Relaxed surfaces of K5Ti6Te12 (Cm)

Miller indices refer to the conventional cell with roughly a = 7.0 Å, b = 12.1 Å, c = 16.6 Å, beta = 90.0°. A slab's termination, or an adsorbate's site, needn't be the most stable one. Unless it was free, the lattice is the bulk crystal's, which may come from another functional.

A (001) slab (5 K, 12 Te and 6 Ti atoms, net moment 5 μB), relaxed in r2SCAN+rVV10 with the first 9 atoms held:
23
Lattice="6.9753 0 0 -3.4538 6.0602 0 0 0 32.1003" pbc="T T F"
Te 1.211 2.084 13.504
Te 4.675 0.104 13.6
Te -2.225 4.113 13.6
K 2.328 0.102 16.075
K -1.064 2.073 16.075
K 2.394 4.12 16.074
Te 3.561 2.075 18.549
Te 0.04 4.121 18.549
Te 0.056 0.096 18.645
K -0.135 4.118 8.086
Te 2.429 4.108 10.221
Te 2.332 0.13 10.429
Te -1.111 2.04 10.416
Ti 3.555 2.231 11.946
Ti 0.158 4.181 11.937
Ti 3.464 5.956 11.966
Ti 4.683 0.009 20.197
Ti 1.343 2.28 20.196
Ti 4.59 4.019 20.217
Te 2.317 0.046 21.706
Te -1.034 2.107 21.739
Te 2.367 4.19 21.922
K 3.607 1.95 23.994

A (001) slab (5 K, 12 Te and 6 Ti atoms, net moment 4.1 μB), relaxed in r2SCAN+rVV10 with the first 9 atoms held:
23
Lattice="6.9753 0 0 -3.4538 6.0602 0 0 0 29.6387" pbc="T T F"
K 2.316 0.082 13.614
K -1.076 2.053 13.614
K 2.382 4.1 13.612
Te 3.549 2.054 16.088
Te 0.028 4.1 16.088
Te 0.044 0.075 16.183
Ti 1.317 2.267 17.736
Ti 4.621 4.022 17.743
Ti 1.206 6.007 17.743
Te 2.364 0.079 7.906
Te -1.102 2.092 7.906
Te 2.389 4.112 7.91
Ti 0.035 0.061 9.469
Ti 3.558 2.09 9.459
Ti 0.054 4.126 9.459
Te 4.683 0.066 11.112
Te 1.216 2.092 11.094
Te -2.261 4.101 11.112
Te 2.295 0.068 19.271
Te -1.077 2.028 19.271
Te 2.417 4.159 19.466
K 3.568 1.961 21.644
K -0.063 4.071 21.644
